Relaxed structures from a DFT study of F on O's site in amorphous In-Ga-Zn oxide (In:Ga:Zn = 1:1:4)

They can include metastable forms and reference structures, such as a clean host or a free molecule. Learned potentials proposed many of the starting structures, and made any amorphous part.

A periodic cell (FGa12In12O83Zn48, charge +1), relaxed in r2SCAN:
156
Lattice="12.5209 0 0 0 12.5209 0 0 0 12.5209" pbc="T T T"
Zn 11.023 11.199 0.015
O 5.988 4.603 0.093
Zn 11.876 8.096 0.164
Zn 7.686 10.673 0.244
Zn 11.2 2.053 0.281
Ga 7.399 7.687 0.346
O 8.658 9.028 0.359
O 3.051 3.632 0.465
O 5.289 1.146 0.615
In 9.864 5.296 0.627
O 5.766 8.444 0.681
Ga 3.621 1.855 0.784
O 8.391 3.829 0.964
In 2.076 9.438 1.014
O 0.392 2.672 1.143
In 1.07 0.487 1.327
O 0.784 5.432 1.26
O 8.203 6.517 1.578
O 12.413 8.58 1.926
In 9.256 0.03 2.021
O 7.433 11.328 2.032
O 10.912 11.278 1.996
Zn 6.271 0.42 2.082
O 10.42 1.785 2.06
In 6.672 4.836 2.09
O 1.897 11.198 2.059
Ga 12.413 4.165 2.234
O 2.9 8.022 2.274
O 2.829 1.315 2.356
Zn 1.301 6.901 2.402
O 10.705 4.845 2.537
In 4.925 8.362 2.647
Zn 8.939 2.955 2.707
Ga 11.354 9.758 2.858
O 7.834 1.29 2.972
Zn 8.633 7.695 3.013
O 5.428 6.316 3.118
O 5.105 3.545 3.194
Zn 3.342 11.701 3.251
O 0.388 0.645 3.47
O 5.011 0.249 3.63
O 6.867 8.548 3.573
O 9.696 9.233 3.608
Zn 7.83 10.22 3.556
O 8.039 4.433 3.711
Zn 1.82 2.086 3.766
Zn 11.383 1.766 3.86
O 0.368 3.374 3.855
O 0.58 6.548 4.137
Ga 4.949 2.015 4.166
Zn 4.349 5.084 4.175
Zn 9.781 5.33 4.228
O 4.405 10.046 4.168
O 12.36 10.057 4.383
Ga 0.561 11.728 4.634
Zn 6.654 7.042 4.791
Zn 8.235 0.953 4.882
O 9.833 2.166 4.862
O 8.838 6.983 4.931
Zn 0.378 8.25 4.978
Zn 5.635 11.392 4.971
O 7.573 11.41 5.022
O 2.362 11.681 5.094
O 3.294 2.067 5.213
Zn 7.031 4.01 5.313
In 0.454 4.863 5.331
O 6.381 2.18 5.363
O 2.793 4.904 5.352
Zn 10.008 8.749 5.473
O 5.71 5.478 5.683
Zn 3.136 9.871 5.713
O 10.912 4.93 5.832
O 12.095 12.481 6.007
O 1.937 8.432 6.129
Zn 3.217 0.35 6.4
Zn 9.881 3.322 6.398
Ga 2.748 3.366 6.428
Zn 2.574 6.622 6.419
O 11.475 7.977 6.369
O 5.135 0.02 6.668
O 0.898 3.108 6.768
O 8.21 4.422 6.782
Zn 8.366 6.337 6.763
O 8.184 0.639 6.898
Zn 8.12 11.15 6.892
Ga 6.442 1.299 7.015
O 6.823 7.575 7.007
O 9.917 10.267 7.048
Zn 0.356 1.295 7.312
O 0.921 5.851 7.265
Ga 11.47 11.332 7.336
Ga 5.54 6.26 7.359
In 11.293 6.243 7.529
O 3.945 7.016 7.654
O 3.523 10.419 7.664
Zn 0.763 8.435 7.819
O 0.292 10.312 7.944
O 2.164 0.713 8.002
O 6.716 10.634 8.145
O 3.202 3.613 8.167
Zn 9.613 0.871 8.277
O 6.333 2.478 8.347
O 9.778 2.757 8.253
O 9.391 6.791 8.317
Zn 4.984 11.509 8.427
O 11.57 0.34 8.526
Zn 7.894 3.596 8.546
Zn 10.165 8.771 8.48
Zn 1.911 11.26 8.456
Zn 3.762 8.702 8.621
Zn 6.887 8.721 8.576
In 1.178 4.332 8.789
Zn 5.008 3.728 8.927
O 6.033 5.391 8.918
O 11.625 4.883 9.108
O 11.799 7.837 9.133
O 2.007 8.518 9.402
O 8.613 9.089 9.635
O 8.985 12.189 9.604
O 5.322 8.529 9.848
In 2.877 1.665 9.909
Zn 8.564 6.203 9.924
Zn 7.698 10.849 9.864
O 4.326 0.045 9.984
In 10.489 3.493 10.111
O 1.067 2.733 10.221
O 8.529 4.298 10.312
O 1.278 11.478 10.303
Zn 12.303 0.332 10.4
Zn 5.71 6.691 10.359
Zn 0.551 9.596 10.415
Zn 11.896 6.361 10.467
O 4.36 3.051 10.604
O 1.24 5.542 10.627
Zn 2.17 7.207 10.781
O 10.499 1.635 10.994
Ga 8.905 0.705 11.094
O 7.364 1.642 11.216
F 3.96 6.049 11.228
O 7.394 6.85 11.246
Zn 9.634 8.722 11.244
Zn 5.768 0.514 11.312
O 6.458 11.078 11.345
Zn 2.957 11.677 11.339
O 11.339 9.678 11.46
Zn 5.199 9.526 11.6
Zn 7.42 3.454 11.825
O 10.559 6.882 11.838
Ga 4.369 4.282 11.945
O 11.261 4.1 12.02
O 1.182 8.326 12.009
O 2.544 0.935 12.077
In 1.056 4.006 12.114
O 3.54 10.161 12.239
O 12.187 0.219 12.363
O 9.187 12.053 12.487

A periodic cell (FGa12In12O83Zn48, charge +1), relaxed in HSE06:
156
Lattice="12.5209 0 0 0 12.5209 0 0 0 12.5209" pbc="T T T"
Zn 11.025 11.204 0.032
O 5.984 4.579 0.112
Zn 11.878 8.115 0.174
Zn 11.21 2.061 0.279
Ga 7.403 7.678 0.328
O 8.651 9.02 0.335
Zn 7.698 10.673 0.251
O 3.054 3.619 0.452
O 5.278 1.134 0.621
In 9.879 5.301 0.633
O 5.776 8.44 0.68
Ga 3.617 1.847 0.787
O 8.404 3.852 0.954
In 2.113 9.443 1.012
O 0.392 2.682 1.138
In 1.077 0.488 1.328
O 0.81 5.428 1.265
O 8.203 6.521 1.566
O 12.386 8.565 1.95
In 9.256 0.033 2.011
O 1.906 11.199 2.036
O 7.445 11.333 2.031
O 10.887 11.268 2.009
Zn 6.267 0.415 2.091
O 10.412 1.784 2.051
In 6.678 4.848 2.086
Ga 12.424 4.173 2.228
O 2.812 1.322 2.349
O 2.911 8.032 2.27
Zn 1.285 6.919 2.41
O 10.724 4.865 2.527
In 4.932 8.345 2.632
Zn 8.918 2.944 2.678
Ga 11.345 9.757 2.868
O 7.845 1.276 2.966
Zn 8.616 7.701 3.008
O 5.432 6.315 3.103
O 5.115 3.541 3.206
Zn 3.334 11.678 3.267
O 0.384 0.637 3.471
O 4.998 0.257 3.629
O 6.853 8.553 3.568
O 9.686 9.234 3.612
Zn 7.824 10.224 3.557
O 8.039 4.422 3.691
Zn 11.382 1.782 3.836
Zn 1.812 2.082 3.769
O 0.366 3.382 3.849
Ga 4.941 2.016 4.174
Zn 4.354 5.082 4.167
Zn 9.78 5.317 4.222
O 0.596 6.55 4.157
O 4.399 10.043 4.176
O 12.354 10.061 4.384
Ga 0.554 11.728 4.64
Zn 6.658 7.056 4.798
Zn 8.24 0.957 4.884
O 9.845 2.148 4.874
O 8.826 6.97 4.915
Zn 0.359 8.248 5.005
Zn 5.623 11.403 4.973
O 7.561 11.412 5.022
O 2.353 11.682 5.099
O 3.29 2.076 5.22
Zn 7.024 4.01 5.295
In 0.447 4.861 5.328
O 2.787 4.907 5.338
O 6.379 2.175 5.359
Zn 9.996 8.744 5.468
O 5.716 5.488 5.672
Zn 3.126 9.868 5.723
O 10.916 4.932 5.833
O 12.114 12.466 6.028
O 1.913 8.44 6.151
Zn 3.212 0.359 6.403
Zn 9.886 3.321 6.397
Ga 2.734 3.382 6.42
Zn 2.556 6.623 6.412
O 11.442 7.965 6.381
O 5.131 0.029 6.674
O 0.895 3.106 6.76
O 8.208 4.408 6.764
Zn 8.374 6.319 6.755
O 8.177 0.643 6.904
Zn 8.119 11.16 6.888
Ga 6.44 1.302 7.008
O 6.838 7.571 6.999
O 9.92 10.277 7.047
Zn 0.363 1.292 7.322
O 0.916 5.831 7.262
Ga 5.538 6.274 7.341
Ga 11.473 11.329 7.351
In 11.303 6.228 7.537
O 3.958 7.058 7.593
O 3.514 10.427 7.674
Zn 0.762 8.435 7.848
O 2.172 0.723 8.017
O 0.274 10.307 7.991
O 3.193 3.652 8.147
O 6.721 10.638 8.148
Zn 9.614 0.873 8.282
O 6.325 2.485 8.332
O 9.783 2.757 8.257
O 9.398 6.764 8.308
Zn 4.982 11.511 8.425
O 11.57 0.336 8.531
Zn 7.901 3.576 8.528
Zn 10.171 8.749 8.454
Zn 1.901 11.27 8.462
Zn 3.749 8.7 8.62
Zn 6.887 8.728 8.566
In 1.185 4.331 8.795
Zn 4.999 3.733 8.911
O 6.006 5.409 8.9
O 11.633 4.86 9.105
O 11.794 7.803 9.128
O 2.008 8.507 9.425
O 8.629 9.075 9.622
O 8.983 12.202 9.613
O 5.32 8.534 9.836
In 2.887 1.665 9.93
Zn 8.543 6.19 9.908
Zn 7.72 10.839 9.856
O 4.329 0.053 9.991
In 10.482 3.495 10.112
O 1.1 2.746 10.226
O 8.527 4.289 10.295
Zn 5.693 6.698 10.348
O 1.285 11.483 10.315
Zn 12.309 0.325 10.408
Zn 0.565 9.607 10.432
Zn 11.885 6.335 10.472
O 4.353 3.067 10.591
O 1.237 5.535 10.634
Zn 2.152 7.203 10.813
O 10.498 1.646 10.996
Ga 8.911 0.709 11.101
O 7.374 1.64 11.234
F 3.966 6.043 11.248
O 7.381 6.845 11.232
Zn 9.65 8.718 11.237
Zn 5.781 0.505 11.324
O 6.479 11.072 11.341
Zn 2.969 11.68 11.339
O 11.346 9.684 11.47
Zn 5.214 9.531 11.598
Zn 7.429 3.458 11.825
Ga 4.373 4.273 11.947
O 10.569 6.879 11.854
O 11.263 4.113 12.01
O 1.189 8.343 12.035
O 2.545 0.933 12.079
In 1.064 4.008 12.118
O 3.551 10.161 12.232
O 12.193 0.222 12.377
O 9.193 12.06 12.49

A periodic cell (Ga12In12O84Zn48), relaxed in r2SCAN:
156
Lattice="12.5209 0 0 0 12.5209 0 0 0 12.5209" pbc="T T T"
Zn 11.065 11.182 0.008
O 5.945 4.499 0.144
Zn 11.925 8.05 0.183
Zn 7.713 10.652 0.228
Zn 11.218 2.051 0.266
Ga 7.397 7.68 0.303
O 8.677 9.005 0.332
O 3.046 3.657 0.433
O 5.299 1.127 0.607
In 9.855 5.287 0.603
Ga 3.663 1.918 0.745
O 5.794 8.492 0.684
O 8.402 3.81 0.939
In 2.108 9.441 1.01
O 0.4 2.681 1.139
In 1.129 0.514 1.301
O 0.776 5.449 1.266
O 8.187 6.507 1.548
O 12.441 8.581 1.94
In 9.271 0.023 2.001
O 10.434 1.776 2.046
O 1.931 11.211 2.046
O 7.451 11.322 2.012
O 10.926 11.27 1.991
Zn 6.278 0.41 2.071
In 6.661 4.821 2.075
Ga 12.414 4.171 2.229
O 2.869 1.366 2.332
O 2.913 8.042 2.3
Zn 1.312 6.912 2.41
O 10.699 4.837 2.521
In 4.942 8.364 2.638
Zn 8.945 2.948 2.674
Ga 11.37 9.755 2.857
O 7.845 1.281 2.953
Zn 8.625 7.695 2.972
O 5.436 6.322 3.128
O 5.104 3.549 3.217
Zn 3.362 11.681 3.258
O 0.42 0.65 3.45
Zn 7.842 10.226 3.544
O 5.019 0.237 3.625
O 6.878 8.557 3.562
O 9.699 9.227 3.583
Zn 1.84 2.105 3.744
O 8.035 4.416 3.69
Zn 11.401 1.758 3.844
O 0.374 3.379 3.851
O 0.594 6.553 4.147
Ga 4.939 2.004 4.156
Zn 4.357 5.091 4.191
Zn 9.779 5.312 4.209
O 4.416 10.041 4.186
O 12.367 10.066 4.386
Ga 0.572 11.738 4.626
O 9.847 2.153 4.845
Zn 6.656 7.049 4.782
Zn 8.236 0.959 4.87
O 8.834 6.968 4.888
Zn 0.377 8.253 5.005
Zn 5.645 11.387 4.979
O 7.586 11.418 5.01
O 2.371 11.676 5.091
O 3.298 2.067 5.22
O 6.386 2.16 5.343
Zn 7.023 3.999 5.293
In 0.465 4.864 5.336
O 2.802 4.899 5.366
Zn 9.989 8.731 5.444
O 5.723 5.477 5.69
Zn 3.135 9.862 5.731
O 10.916 4.921 5.815
O 12.09 12.513 5.978
O 1.942 8.417 6.144
O 11.439 7.955 6.341
Zn 3.221 0.346 6.399
Zn 9.895 3.308 6.381
Zn 2.583 6.614 6.44
Ga 2.766 3.364 6.45
O 5.139 0.01 6.662
Zn 8.369 6.318 6.717
O 0.914 3.111 6.773
O 8.222 4.397 6.752
O 8.183 0.653 6.896
Zn 8.138 11.163 6.883
Ga 6.433 1.3 7.007
O 6.844 7.603 6.958
O 9.927 10.272 7.025
Zn 0.37 1.298 7.311
O 0.914 5.854 7.267
Ga 11.491 11.327 7.297
Ga 5.572 6.286 7.361
In 11.269 6.236 7.524
O 3.972 7.029 7.644
O 3.526 10.41 7.673
O 0.354 10.316 7.801
Zn 0.778 8.426 7.865
O 2.18 0.722 8.001
O 6.74 10.642 8.129
O 9.792 2.741 8.239
O 3.227 3.628 8.188
Zn 9.638 0.854 8.267
O 6.298 2.502 8.316
O 9.346 6.769 8.297
Zn 10.14 8.758 8.449
Zn 1.911 11.267 8.447
Zn 4.997 11.488 8.426
O 11.594 0.317 8.511
Zn 7.905 3.541 8.512
Zn 6.9 8.719 8.565
Zn 3.739 8.691 8.656
In 1.172 4.349 8.806
O 6.139 5.454 8.911
Zn 5.047 3.813 8.986
O 11.6 4.872 9.087
O 11.766 7.827 9.09
O 1.996 8.453 9.447
O 8.629 9.088 9.635
O 9.009 12.173 9.589
Zn 8.324 6.122 9.788
O 5.345 8.6 9.809
In 2.937 1.723 9.89
Zn 7.712 10.84 9.857
O 4.344 0.052 9.968
In 10.466 3.502 10.112
O 1.083 2.72 10.206
O 8.489 4.249 10.295
O 1.281 11.448 10.295
Zn 12.333 0.34 10.393
Zn 11.895 6.38 10.448
Zn 5.557 6.731 10.444
Zn 0.649 9.549 10.503
O 4.408 3.072 10.634
O 1.17 5.547 10.627
Zn 2.342 7.122 10.875
O 10.527 1.622 10.967
Ga 8.935 0.688 11.081
O 7.39 1.613 11.202
O 3.942 6.112 11.2
O 7.332 6.861 11.206
Zn 9.678 8.675 11.227
Zn 5.782 0.51 11.305
O 6.48 11.083 11.341
Zn 2.975 11.706 11.315
O 11.389 9.645 11.476
Zn 5.207 9.538 11.581
Zn 7.36 3.422 11.828
Ga 4.3 4.461 11.893
O 10.592 6.878 11.86
O 11.25 4.075 12.021
O 1.236 8.275 12.038
O 2.572 0.955 12.063
In 1.065 4.021 12.108
O 3.543 10.176 12.211
O 12.218 0.216 12.362
O 9.222 12.033 12.471

A periodic cell (FGa12In12O83Zn48, charge -1), relaxed in r2SCAN:
156
Lattice="12.5209 0 0 0 12.5209 0 0 0 12.5209" pbc="T T T"
O 3.019 3.66 0.15
Zn 11.909 8.025 0.183
Zn 7.643 10.709 0.214
Zn 11.193 2.057 0.272
O 5.727 4.72 0.345
Ga 7.442 7.731 0.391
O 8.676 9.089 0.361
Ga 3.703 1.966 0.473
O 5.3 1.091 0.556
In 9.84 5.324 0.598
O 5.813 8.49 0.739
Ga 3.935 5.131 0.813
O 8.315 3.902 0.903
O 0.356 2.709 1.108
O 0.783 5.459 1.127
In 1.994 9.378 1.098
In 1.178 0.544 1.263
O 8.255 6.584 1.642
O 12.41 8.741 1.862
In 9.207 0.051 1.998
Zn 6.221 0.406 2.038
O 10.379 1.811 2.041
O 7.407 11.319 2.026
O 10.873 11.352 1.976
O 1.914 11.226 2.065
O 2.899 1.501 2.181
Ga 12.434 4.247 2.19
In 6.719 4.928 2.173
Zn 2.128 6.344 2.299
O 2.968 8.127 2.421
O 10.707 4.877 2.496
Zn 8.87 2.936 2.587
In 5.003 8.438 2.711
Ga 11.325 9.829 2.799
O 7.79 1.29 2.947
O 5.111 3.593 3.241
Zn 8.656 7.702 3.166
Zn 3.371 11.654 3.236
O 5.499 6.396 3.301
O 0.436 0.67 3.442
O 4.983 0.254 3.616
Zn 1.882 2.135 3.646
Zn 7.883 10.246 3.555
O 8.042 4.313 3.713
O 6.909 8.604 3.679
O 9.739 9.275 3.674
Zn 11.408 1.802 3.804
O 0.382 3.382 3.792
O 0.912 6.367 3.896
Ga 4.943 2.027 4.137
Zn 4.346 5.107 4.234
Zn 9.764 5.247 4.207
O 4.465 10.086 4.185
O 12.307 10.048 4.393
Ga 0.568 11.739 4.599
Zn 0.567 8.089 4.66
Zn 8.247 0.99 4.877
O 9.886 2.11 4.903
O 8.714 6.782 4.895
Zn 6.636 7.033 4.9
Zn 5.688 11.431 4.956
O 7.632 11.461 5.009
O 2.361 11.632 5.064
O 3.303 2.056 5.213
O 6.395 2.13 5.338
Zn 7.016 3.985 5.341
In 0.519 4.851 5.286
O 2.824 4.847 5.442
Zn 10.507 9.209 5.477
Zn 3.166 9.829 5.685
O 10.957 4.893 5.782
O 5.662 5.362 5.797
O 1.972 8.368 5.995
O 12.095 12.492 5.973
O 11.663 7.877 6.137
Zn 3.233 0.315 6.334
Zn 9.888 3.312 6.409
Ga 2.804 3.314 6.51
Zn 2.586 6.589 6.453
O 5.146 12.503 6.661
O 0.925 3.094 6.76
O 8.221 4.403 6.793
Zn 8.373 6.329 6.757
O 8.166 0.64 6.928
Zn 8.134 11.162 6.885
Ga 6.419 1.299 7.019
O 6.759 7.454 7.098
O 9.994 10.313 7.086
O 0.902 5.821 7.234
Zn 0.364 1.301 7.263
In 11.279 6.264 7.443
Ga 11.537 11.405 7.385
Ga 5.49 6.115 7.482
O 3.541 10.306 7.615
O 3.915 6.944 7.727
Zn 0.749 8.433 7.679
O 0.359 10.319 7.81
O 2.155 0.655 7.916
O 6.754 10.545 8.101
Zn 9.601 0.876 8.3
O 6.256 2.529 8.291
O 9.728 2.759 8.269
O 3.179 3.529 8.291
O 9.377 6.811 8.308
Zn 1.972 11.202 8.44
Zn 5.005 11.386 8.375
O 11.578 0.391 8.524
Zn 10.114 8.776 8.525
Zn 7.828 3.598 8.557
Zn 6.846 8.648 8.634
Zn 3.75 8.635 8.676
In 1.106 4.268 8.754
O 11.556 4.88 9.044
O 11.766 7.843 9.011
O 5.895 5.304 9.096
Zn 4.97 3.6 9.321
O 1.937 8.5 9.349
O 8.919 12.218 9.618
O 8.589 9.081 9.675
In 2.846 1.536 9.821
Zn 8.501 6.246 9.921
O 5.309 8.47 9.901
Zn 7.652 10.85 9.863
O 4.247 12.313 9.898
In 10.391 3.538 10.116
O 0.955 2.58 10.153
O 8.431 4.345 10.311
O 1.266 11.489 10.252
Zn 12.412 0.519 10.406
Zn 11.872 6.38 10.38
Zn 0.586 9.608 10.441
O 1.185 5.52 10.528
Zn 5.605 6.602 10.566
O 4.49 2.423 10.711
Zn 2.163 7.189 10.759
O 10.464 1.668 10.99
Zn 5.65 0.723 11.127
Ga 8.851 0.768 11.096
O 7.344 1.756 11.182
O 7.37 6.828 11.32
Zn 9.668 8.764 11.271
O 6.419 11.079 11.324
Zn 2.964 11.582 11.328
O 11.36 9.709 11.444
F 3.849 6.351 11.464
Zn 5.172 9.534 11.631
O 10.562 6.907 11.798
Zn 7.139 3.551 11.878
O 2.522 0.859 12.018
In 1.023 3.987 12.024
O 11.217 4.135 11.982
O 1.173 8.306 11.99
O 3.47 10.064 12.275
O 12.206 0.258 12.359
Zn 11.03 11.255 12.494
O 9.16 12.091 12.467

A periodic cell (FGa12In12O83Zn48, charge -1), relaxed in HSE06:
156
Lattice="12.5209 0 0 0 12.5209 0 0 0 12.5209" pbc="T T T"
O 3.031 3.644 0.158
Zn 11.909 8.063 0.183
Zn 7.649 10.702 0.224
Zn 11.199 2.067 0.264
O 8.675 9.077 0.343
O 5.733 4.704 0.383
Ga 7.445 7.722 0.373
Ga 3.684 1.951 0.507
O 5.282 1.092 0.562
In 9.866 5.333 0.601
O 5.827 8.486 0.743
O 8.339 3.93 0.893
Ga 3.945 5.093 0.872
O 0.357 2.714 1.099
O 0.798 5.447 1.129
In 2.007 9.38 1.099
In 1.173 0.537 1.266
O 8.263 6.59 1.631
O 12.409 8.764 1.868
In 9.204 0.058 1.981
Zn 6.218 0.404 2.039
O 10.373 1.812 2.03
O 1.919 11.227 2.047
O 7.419 11.328 2.027
O 10.851 11.352 1.983
O 2.869 1.495 2.189
Ga 12.44 4.247 2.182
In 6.743 4.953 2.174
Zn 2.126 6.351 2.316
O 2.983 8.139 2.412
O 10.722 4.889 2.488
Zn 8.853 2.93 2.556
In 5.01 8.425 2.697
Ga 11.32 9.838 2.803
O 7.799 1.283 2.935
O 5.114 3.579 3.249
Zn 8.645 7.714 3.161
O 5.517 6.4 3.293
Zn 3.362 11.628 3.251
O 0.426 0.658 3.45
O 4.973 0.259 3.611
Zn 7.883 10.253 3.557
Zn 1.865 2.122 3.662
O 8.044 4.303 3.696
O 6.899 8.616 3.671
O 9.738 9.279 3.674
Zn 11.4 1.811 3.783
O 0.376 3.386 3.786
O 0.899 6.366 3.911
Ga 4.936 2.023 4.149
Zn 4.355 5.1 4.218
Zn 9.764 5.24 4.199
O 4.46 10.079 4.191
O 12.291 10.059 4.4
Ga 0.561 11.74 4.614
Zn 0.543 8.078 4.692
Zn 8.25 0.991 4.873
O 9.897 2.09 4.915
O 8.702 6.768 4.872
Zn 6.637 7.045 4.896
Zn 5.678 11.438 4.956
O 7.622 11.463 5.01
O 2.352 11.63 5.072
O 3.296 2.057 5.221
O 6.394 2.123 5.335
Zn 7.009 3.983 5.324
In 0.508 4.847 5.281
O 2.815 4.848 5.42
Zn 10.516 9.232 5.476
Zn 3.16 9.824 5.695
O 10.959 4.897 5.783
O 5.665 5.366 5.786
O 1.951 8.373 6.012
O 12.117 12.472 6.006
O 11.635 7.875 6.155
Zn 3.232 0.318 6.341
Zn 9.893 3.309 6.406
Zn 2.571 6.583 6.446
Ga 2.781 3.329 6.494
Zn 8.379 6.314 6.738
O 5.145 12.509 6.666
O 0.914 3.09 6.753
O 8.221 4.391 6.773
O 8.166 0.641 6.929
Zn 8.132 11.17 6.883
Ga 6.425 1.297 7.011
O 6.775 7.453 7.084
O 10.001 10.323 7.087
O 0.898 5.799 7.227
Zn 0.372 1.297 7.283
Ga 11.54 11.401 7.412
Ga 5.495 6.128 7.461
In 11.29 6.248 7.452
O 3.533 10.316 7.623
O 3.933 6.978 7.666
Zn 0.743 8.431 7.703
O 2.164 0.66 7.933
O 0.335 10.309 7.889
O 6.757 10.551 8.103
Zn 9.6 0.882 8.309
O 6.263 2.526 8.277
O 9.735 2.762 8.271
O 3.161 3.566 8.26
O 9.384 6.786 8.289
Zn 5.004 11.388 8.378
O 11.576 0.389 8.539
Zn 7.839 3.586 8.538
Zn 10.118 8.751 8.5
Zn 1.968 11.21 8.452
Zn 6.842 8.656 8.619
Zn 3.738 8.629 8.668
In 1.109 4.261 8.758
O 11.566 4.858 9.043
O 11.76 7.806 9.01
O 5.877 5.32 9.073
Zn 4.95 3.604 9.261
O 1.94 8.481 9.363
O 8.9 12.237 9.624
O 8.605 9.066 9.658
In 2.849 1.526 9.84
Zn 8.484 6.237 9.902
O 5.305 8.474 9.883
Zn 7.668 10.837 9.861
O 4.254 12.319 9.909
In 10.385 3.541 10.117
O 0.978 2.578 10.153
O 8.433 4.342 10.292
O 1.284 11.495 10.27
Zn 12.431 0.518 10.416
Zn 11.869 6.352 10.389
Zn 0.599 9.617 10.446
O 1.188 5.503 10.533
Zn 5.588 6.61 10.548
O 4.482 2.439 10.667
Zn 2.155 7.179 10.787
O 10.447 1.683 10.997
Zn 5.637 0.771 11.127
Ga 8.843 0.773 11.102
O 7.345 1.763 11.209
O 7.358 6.827 11.304
Zn 9.676 8.762 11.263
O 6.439 11.05 11.323
Zn 2.985 11.584 11.341
O 11.363 9.717 11.445
F 3.851 6.361 11.471
Zn 5.179 9.532 11.632
O 10.576 6.908 11.814
Zn 7.156 3.567 11.886
O 2.522 0.857 12.029
In 1.044 3.988 12.032
O 11.224 4.149 11.968
O 1.177 8.322 12.002
O 3.477 10.06 12.283
O 12.207 0.263 12.367
Zn 11.026 11.261 12.502
O 9.159 12.097 12.465
